Relaxed structures from a DFT study of C on Ga's site at the As core of the 30° Shockley partial in GaAs (F-43m)

They can include metastable forms and reference structures, such as a clean host or a free molecule. Learned potentials proposed many of the starting structures, and made any amorphous part.

The defect in the dipole's cell (As288CGa287, charge +1), relaxed in r2SCAN:
576
Lattice="21.4436 -19.6645 0.9696 20.3312 19.6645 -0.8532 0 0 16.0337" pbc="T T T"
As 12.498 9.402 -0.362
Ga 28.718 10.197 -0.282
As 17.198 6.134 -0.185
As 24.15 6.119 -0.152
Ga 19.521 6.944 -0.153
Ga 26.455 6.928 -0.206
As 19.497 9.398 -0.164
As 26.422 9.382 -0.206
Ga 14.833 10.214 -0.234
Ga 21.815 10.212 -0.158
As 14.862 12.675 -0.207
Ga 17.265 3.685 -0.121
Ga 24.218 3.666 -0.099
As 21.823 12.668 -0.123
Ga 17.194 13.489 -0.132
Ga 24.134 13.484 -0.15
As 24.212 15.936 -0.1
Ga 15.217 0.423 0.038
Ga 22.025 0.397 0.042
As 17.264 15.945 -0.046
Ga 19.597 16.78 -0.018
As 12.962 -0.445 0.111
As 10.589 -3.816 0.248
Ga 12.915 -2.896 0.224
Ga 26.859 -2.862 0.235
Ga 10.675 -6.281 0.408
As 31.646 -3.587 0.393
Ga 31.625 -6.069 0.494
As 8.378 -7.032 0.614
Ga 6.19 -2.882 0.726
As 6.133 -0.425 0.849
Ga 34.004 -2.807 0.861
Ga 3.89 0.447 0.957
As 41.225 -0.421 1.101
Ga 38.934 0.415 1.162
As 4.229 2.881 1.197
As 34.164 -0.364 1.281
Ga 6.604 3.644 1.252
As 6.646 6.112 1.358
Ga 34.487 3.752 1.509
As 34.522 6.197 1.542
Ga 8.983 6.92 1.552
Ga 11.331 10.251 1.615
As 9.573 -0.672 1.676
As 11.431 2.802 1.688
As 32.189 2.995 1.676
As 13.691 6.128 1.72
Ga 29.908 6.991 1.674
As 29.888 9.435 1.701
Ga 13.747 3.673 1.8
Ga 27.679 3.674 1.849
As 27.621 6.133 1.79
Ga 16.021 6.946 1.805
As 16.006 9.403 1.783
As 22.96 9.385 1.844
Ga 18.333 10.215 1.837
Ga 25.268 10.193 1.809
As 25.259 12.646 1.841
As 18.429 2.855 1.908
As 25.381 2.852 1.909
Ga 20.744 3.667 1.918
As 20.678 6.12 1.861
Ga 22.992 6.931 1.853
As 18.352 12.672 1.873
Ga 20.673 13.491 1.892
Ga 23.071 16.778 1.946
As 23.216 -0.423 2.045
As 30.043 -0.411 1.953
Ga 11.745 0.384 2.04
Ga 25.518 0.399 2.006
As 20.746 15.946 1.968
As 16.258 -0.412 2.103
Ga 18.566 0.407 2.062
As 18.73 -16.785 2.21
Ga 21.041 -15.955 2.176
As 21.033 -3.686 2.19
Ga 16.352 -2.863 2.19
Ga 23.35 -2.873 2.19
As 21.103 -13.5 2.252
Ga 16.494 -12.665 2.315
Ga 23.423 -12.684 2.26
As 16.496 -10.214 2.34
As 23.447 -10.228 2.289
Ga 18.806 -9.403 2.292
Ga 25.774 -9.419 2.33
As 25.766 -6.961 2.304
As 18.782 -6.95 2.276
Ga 14.138 -6.147 2.343
Ga 21.096 -6.138 2.256
As 14.031 -3.696 2.268
As 28.051 -3.682 2.283
Ga 30.374 -2.824 2.32
Ga 11.853 -9.396 2.448
Ga 28.093 -6.138 2.376
Ga 9.531 -3.024 2.385
Ga 32.169 0.653 2.377
As 30.452 -10.267 2.48
As 11.823 -6.926 2.462
As 32.797 -6.937 2.533
Ga 7.224 -6.215 2.633
As 7.248 -3.773 2.7
Ga 7.496 0.401 2.722
Ga 35.14 -6.15 2.756
As 35.198 -3.692 2.842
Ga 37.555 -2.887 2.937
As 2.842 -0.423 2.973
Ga 0.553 0.421 3.035
As 37.79 -0.433 3.148
Ga 35.506 0.371 3.246
As 7.813 2.808 3.257
As 35.615 2.864 3.464
Ga 10.179 3.587 3.614
As 10.168 6.07 3.592
Ga 33.367 7.016 3.557
As 12.5 9.407 3.648
Ga 31.083 3.846 3.69
As 31.047 6.263 3.683
Ga 12.497 6.933 3.698
Ga 28.73 10.216 3.726
As 14.926 2.857 3.847
As 28.84 2.859 3.841
As 17.191 6.126 3.825
Ga 26.462 6.94 3.801
As 19.492 9.393 3.845
As 26.429 9.393 3.802
Ga 14.833 10.223 3.775
As 14.855 12.685 3.805
As 21.914 2.849 3.932
Ga 17.255 3.673 3.894
Ga 24.218 3.664 3.907
As 24.157 6.119 3.854
Ga 19.514 6.938 3.858
Ga 21.809 10.207 3.853
As 21.819 12.665 3.887
Ga 17.189 13.491 3.881
Ga 24.13 13.484 3.864
As 24.188 15.944 3.939
Ga 22.054 0.398 4.038
Ga 28.912 0.376 3.977
As 17.253 15.947 3.971
Ga 19.584 16.778 3.99
As 19.755 -0.418 4.057
As 26.626 -0.426 4.054
Ga 15.039 0.415 4.077
As 22.19 -16.782 4.17
Ga 17.576 -15.959 4.232
Ga 24.518 -15.953 4.18
As 17.531 -3.683 4.2
As 24.523 -3.695 4.219
Ga 19.848 -2.87 4.174
As 12.705 -0.434 4.179
As 17.635 -13.499 4.302
As 24.586 -13.5 4.265
Ga 19.945 -12.68 4.265
Ga 26.922 -12.699 4.321
As 19.959 -10.223 4.294
As 26.954 -10.235 4.344
Ga 22.277 -9.41 4.289
As 22.259 -6.955 4.27
As 15.305 -6.95 4.337
Ga 17.613 -6.134 4.275
Ga 24.583 -6.148 4.292
Ga 12.921 -2.879 4.302
Ga 26.845 -2.87 4.251
As 13.026 -10.201 4.429
Ga 15.336 -9.4 4.35
As 29.301 -6.937 4.405
As 31.665 -3.585 4.398
Ga 29.287 -9.411 4.456
Ga 10.658 -6.134 4.497
Ga 31.633 -6.068 4.499
As 10.624 -3.661 4.5
As 8.38 -7 4.616
Ga 6.167 -2.898 4.748
As 6.428 -0.439 4.81
Ga 34.048 -2.845 4.854
Ga 4.097 0.42 4.935
Ga 32.255 0.65 4.86
As 41.158 -0.422 5.128
Ga 38.868 0.417 5.202
As 4.253 2.874 5.2
As 34.38 -0.43 5.275
Ga 6.601 3.672 5.256
As 6.652 6.133 5.359
Ga 34.505 3.769 5.484
As 34.522 6.219 5.545
As 32.228 2.977 5.639
Ga 8.99 6.932 5.555
Ga 11.333 10.258 5.624
As 11.388 2.79 5.717
As 13.68 6.118 5.734
Ga 29.899 7.002 5.713
As 29.885 9.441 5.72
Ga 13.726 3.657 5.816
Ga 27.669 3.677 5.828
As 27.614 6.134 5.8
Ga 16.013 6.939 5.814
As 16.002 9.397 5.79
Ga 18.329 10.21 5.846
Ga 25.267 10.191 5.817
As 30.243 -0.353 5.946
As 18.437 2.858 5.915
As 25.373 2.85 5.918
Ga 20.75 3.669 5.926
As 20.682 6.121 5.868
Ga 22.994 6.93 5.858
As 22.96 9.383 5.852
As 25.256 12.641 5.855
As 18.349 12.666 5.88
Ga 20.668 13.487 5.9
As 16.288 -0.418 6.049
Ga 18.584 0.409 6.034
Ga 25.479 0.396 6.044
As 20.727 15.943 5.979
Ga 23.037 16.785 5.959
As 23.186 -0.427 6.07
As 18.718 -16.784 6.22
Ga 21.034 -15.953 6.185
As 21.011 -3.686 6.199
Ga 16.391 -2.868 6.211
Ga 23.333 -2.878 6.199
As 21.101 -13.498 6.259
Ga 16.496 -12.656 6.32
Ga 23.421 -12.676 6.267
As 16.489 -10.204 6.349
As 23.449 -10.221 6.294
Ga 18.801 -9.398 6.301
Ga 25.778 -9.412 6.337
As 25.776 -6.953 6.31
As 18.77 -6.944 6.286
Ga 21.087 -6.138 6.266
As 14.095 -3.701 6.294
As 28.075 -3.663 6.285
Ga 30.404 -2.786 6.317
Ga 11.617 0.389 6.265
Ga 14.149 -6.153 6.351
Ga 28.106 -6.125 6.381
As 30.455 -10.259 6.487
Ga 11.865 -9.426 6.452
As 11.849 -6.98 6.455
As 32.797 -6.931 6.545
Ga 7.222 -6.22 6.644
As 7.227 -3.779 6.732
Ga 9.517 -3.005 6.672
Ga 35.139 -6.145 6.777
As 35.19 -3.686 6.879
As 2.877 -0.414 6.912
Ga 7.351 0.442 6.944
Ga 37.546 -2.875 6.961
Ga 0.584 0.425 6.99
As 37.709 -0.414 7.202
As 9.512 -0.609 7.272
Ga 35.411 0.449 7.332
As 7.761 2.857 7.287
As 35.599 2.91 7.476
Ga 10.148 3.614 7.629
As 10.158 6.089 7.604
Ga 33.361 7.013 7.576
Ga 31.085 3.726 7.676
As 31.067 6.182 7.68
Ga 12.493 6.94 7.708
As 12.5 9.412 7.656
Ga 28.718 10.219 7.734
As 28.813 2.882 7.839
As 17.199 6.136 7.833
Ga 26.456 6.93 7.813
As 26.424 9.383 7.81
Ga 14.836 10.22 7.784
As 14.865 12.68 7.812
Ga 28.998 0.436 7.91
As 21.911 2.848 7.944
As 14.95 2.858 7.851
Ga 17.265 3.686 7.898
Ga 24.217 3.665 7.918
As 24.15 6.118 7.865
Ga 19.52 6.943 7.866
As 19.493 9.396 7.854
Ga 21.808 10.207 7.861
As 21.811 12.662 7.898
Ga 17.198 13.492 7.888
Ga 24.117 13.477 7.871
As 26.697 -0.414 8.03
As 17.273 15.947 7.978
As 24.147 15.932 7.95
Ga 19.608 16.78 8.012
As 12.968 -0.453 8.146
As 19.717 -0.417 8.073
Ga 15.213 0.422 8.062
Ga 22.022 0.395 8.057
As 22.194 -16.781 8.17
Ga 17.579 -15.954 8.245
Ga 24.52 -15.952 8.179
As 17.527 -3.681 8.239
As 24.533 -3.689 8.219
Ga 19.843 -2.868 8.197
Ga 26.857 -2.863 8.248
As 17.635 -13.495 8.308
As 24.588 -13.498 8.265
Ga 19.947 -12.679 8.273
Ga 26.922 -12.694 8.327
As 19.963 -10.222 8.298
Ga 22.282 -9.408 8.296
As 22.265 -6.953 8.274
Ga 17.606 -6.134 8.293
Ga 24.59 -6.145 8.298
Ga 12.973 -2.911 8.326
As 26.954 -10.232 8.353
Ga 15.326 -9.401 8.367
As 15.294 -6.947 8.362
As 29.298 -6.938 8.416
As 31.649 -3.586 8.409
As 13.011 -10.191 8.465
Ga 29.287 -9.412 8.465
Ga 10.719 -6.282 8.517
Ga 31.628 -6.068 8.51
As 8.391 -7.01 8.62
As 10.742 -3.87 8.59
Ga 6.101 -2.89 8.742
Ga 34.008 -2.806 8.876
As 6.139 -0.419 8.871
Ga 3.9 0.45 8.982
As 41.229 -0.42 9.116
Ga 38.936 0.415 9.177
As 4.218 2.889 9.218
As 34.165 -0.363 9.295
Ga 6.574 3.698 9.275
As 6.637 6.149 9.382
Ga 34.488 3.749 9.52
As 34.523 6.194 9.552
Ga 8.984 6.93 9.573
Ga 11.332 10.255 9.634
As 11.432 2.824 9.698
As 32.19 2.993 9.691
As 13.694 6.138 9.738
Ga 29.908 6.991 9.691
As 29.888 9.434 9.714
As 9.579 -0.593 9.801
Ga 13.75 3.685 9.812
As 27.621 6.133 9.809
Ga 16.024 6.952 9.822
As 16.009 9.407 9.803
Ga 25.271 10.198 9.822
As 18.432 2.857 9.926
As 25.381 2.853 9.926
Ga 20.747 3.67 9.936
Ga 27.679 3.674 9.866
As 20.681 6.123 9.879
Ga 22.994 6.934 9.87
As 22.963 9.388 9.861
Ga 18.335 10.218 9.857
As 18.353 12.675 9.895
As 25.265 12.651 9.856
Ga 20.674 13.493 9.917
As 30.042 -0.412 9.969
Ga 25.518 0.399 10.022
As 20.753 15.948 10.012
Ga 23.081 16.778 10.007
As 16.28 -0.415 10.117
As 23.216 -0.423 10.06
Ga 11.769 0.417 10.068
Ga 18.58 0.409 10.079
As 18.731 -16.785 10.225
Ga 21.042 -15.955 10.192
As 21.035 -3.686 10.202
Ga 23.351 -2.874 10.204
As 21.105 -13.5 10.266
Ga 16.496 -12.666 10.329
Ga 23.425 -12.683 10.276
As 23.448 -10.227 10.303
Ga 18.808 -9.404 10.306
Ga 25.776 -9.421 10.349
As 18.783 -6.951 10.288
As 25.767 -6.963 10.32
Ga 21.097 -6.139 10.271
As 28.05 -3.682 10.297
Ga 16.371 -2.866 10.255
Ga 30.374 -2.824 10.334
As 16.497 -10.215 10.352
Ga 14.141 -6.147 10.383
Ga 28.093 -6.138 10.392
As 14.053 -3.697 10.374
Ga 32.17 0.652 10.392
As 30.453 -10.259 10.5
Ga 11.857 -9.407 10.511
As 11.832 -6.941 10.565
As 32.798 -6.934 10.552
Ga 7.232 -6.209 10.632
Ga 9.523 -2.952 10.554
As 7.247 -3.763 10.692
Ga 7.491 0.443 10.746
Ga 35.141 -6.148 10.774
As 35.199 -3.69 10.86
Ga 37.556 -2.887 10.956
As 2.833 -0.42 10.992
Ga 0.545 0.423 11.053
As 37.792 -0.433 11.163
Ga 35.507 0.369 11.26
As 7.792 2.841 11.266
As 35.616 2.861 11.476
Ga 10.165 3.582 11.626
As 10.166 6.067 11.612
Ga 33.376 6.987 11.577
Ga 31.083 3.841 11.706
As 31.049 6.258 11.697
Ga 12.494 6.931 11.716
As 12.498 9.405 11.666
Ga 28.736 10.203 11.739
As 17.194 6.129 11.842
Ga 26.464 6.943 11.819
As 26.432 9.398 11.817
Ga 14.831 10.222 11.794
As 14.853 12.684 11.824
As 14.929 2.856 11.859
As 21.918 2.853 11.949
As 28.84 2.857 11.857
Ga 17.258 3.677 11.911
Ga 24.221 3.668 11.925
As 24.16 6.124 11.871
Ga 19.518 6.943 11.876
As 19.5 9.399 11.863
Ga 21.819 10.216 11.871
As 21.837 12.675 11.908
Ga 17.186 13.491 11.9
Ga 24.151 13.496 11.882
Ga 28.912 0.375 11.994
As 17.248 15.947 11.993
As 24.271 15.952 11.991
Ga 19.578 16.777 12.016
As 19.766 -0.417 12.075
As 26.625 -0.426 12.071
Ga 15.085 0.417 12.089
Ga 22.063 0.401 12.056
As 22.186 -16.781 12.191
Ga 17.577 -15.961 12.247
Ga 24.514 -15.949 12.202
As 17.572 -3.691 12.232
As 24.526 -3.696 12.233
Ga 19.877 -2.868 12.198
As 12.76 -0.435 12.17
As 17.637 -13.502 12.316
As 24.583 -13.497 12.286
Ga 19.947 -12.682 12.28
As 19.962 -10.225 12.308
Ga 22.28 -9.411 12.305
As 22.262 -6.957 12.285
Ga 17.63 -6.143 12.297
Ga 24.585 -6.149 12.309
Ga 26.847 -2.871 12.267
Ga 26.92 -12.698 12.356
As 26.953 -10.234 12.37
Ga 15.349 -9.413 12.371
As 15.325 -6.964 12.358
As 29.3 -6.937 12.424
As 31.662 -3.585 12.415
Ga 12.878 -2.867 12.405
As 13.048 -10.238 12.456
Ga 29.286 -9.41 12.477
Ga 31.632 -6.068 12.517
As 8.379 -7.007 12.621
Ga 10.63 -6.105 12.592
As 10.479 -3.559 12.847
Ga 6.276 -2.88 12.766
As 6.398 -0.426 12.8
Ga 34.045 -2.845 12.87
Ga 32.255 0.647 12.876
Ga 4.069 0.426 12.954
As 41.152 -0.422 13.146
Ga 38.863 0.418 13.22
As 4.254 2.874 13.22
As 34.381 -0.43 13.292
Ga 6.613 3.645 13.292
As 6.654 6.113 13.393
Ga 34.509 3.755 13.502
As 34.531 6.199 13.564
Ga 8.988 6.924 13.575
Ga 11.33 10.254 13.641
As 11.359 2.729 13.733
As 32.228 2.973 13.655
As 13.668 6.093 13.749
Ga 29.901 6.993 13.728
As 29.888 9.432 13.735
Ga 13.71 3.622 13.83
Ga 27.67 3.676 13.844
As 27.615 6.133 13.816
Ga 16.005 6.927 13.829
As 15.999 9.388 13.807
Ga 25.299 10.23 13.834
As 18.444 2.863 13.931
As 25.374 2.851 13.935
Ga 20.757 3.678 13.942
As 20.692 6.133 13.885
Ga 23.007 6.949 13.875
As 22.985 9.41 13.869
Ga 18.328 10.206 13.862
As 18.351 12.664 13.897
As 25.313 12.703 13.871
Ga 20.671 13.487 13.916
As 30.242 -0.354 13.963
As 20.739 15.943 13.995
Ga 23.055 16.782 13.974
As 16.309 -0.417 14.069
As 23.19 -0.426 14.089
Ga 18.602 0.414 14.053
Ga 25.481 0.397 14.062
As 18.715 -16.784 14.239
Ga 21.031 -15.953 14.204
As 21.032 -3.688 14.22
Ga 16.422 -2.866 14.225
Ga 23.347 -2.876 14.218
Ga 11.64 0.306 14.224
As 21.099 -13.498 14.278
Ga 16.501 -12.666 14.337
Ga 23.419 -12.676 14.288
As 23.448 -10.221 14.314
Ga 18.81 -9.405 14.32
As 18.784 -6.952 14.305
As 25.775 -6.953 14.329
Ga 21.098 -6.14 14.285
As 14.129 -3.716 14.313
As 28.074 -3.663 14.303
Ga 30.402 -2.787 14.334
As 16.501 -10.215 14.367
Ga 25.777 -9.412 14.36
Ga 14.169 -6.169 14.367
Ga 28.105 -6.124 14.399
As 30.453 -10.264 14.506
Ga 11.875 -9.466 14.462
As 11.875 -7.02 14.463
As 32.793 -6.934 14.562
Ga 7.31 -6.177 14.657
As 7.546 -3.678 14.747
C 9.504 -3.002 14.744
Ga 35.134 -6.147 14.794
As 35.182 -3.687 14.896
As 2.864 -0.417 14.929
Ga 7.367 0.33 14.927
Ga 37.535 -2.875 14.976
Ga 0.574 0.426 15.009
As 9.512 -0.937 15.15
As 37.707 -0.415 15.221
As 7.806 2.763 15.298
Ga 35.41 0.447 15.353
As 35.599 2.907 15.5
As 10.159 6.069 15.618
Ga 33.368 6.995 15.59
Ga 10.164 3.591 15.655
Ga 31.085 3.723 15.693
As 31.068 6.178 15.697
Ga 12.491 6.929 15.723
Ga 28.999 0.436 15.928
As 14.947 2.855 15.866
As 28.813 2.881 15.856
As 26.698 -0.414 16.048
As 21.912 2.849 15.96
As 19.72 -0.416 16.095
As 22.193 -16.781 16.189
Ga 24.521 -15.953 16.198
As 17.55 -3.684 16.247
As 24.536 -3.688 16.241
Ga 19.86 -2.866 16.212
Ga 17.578 -15.956 16.265
As 17.635 -13.498 16.329
As 24.587 -13.5 16.284
Ga 19.946 -12.68 16.293
As 19.965 -10.224 16.319
Ga 22.282 -9.409 16.316
As 22.268 -6.954 16.295
Ga 17.618 -6.139 16.307
Ga 24.591 -6.143 16.317
Ga 26.924 -12.704 16.352
As 26.953 -10.239 16.374
Ga 15.336 -9.412 16.38
As 15.31 -6.959 16.375
As 29.296 -6.94 16.433
As 13.025 -10.215 16.472
Ga 29.285 -9.414 16.483
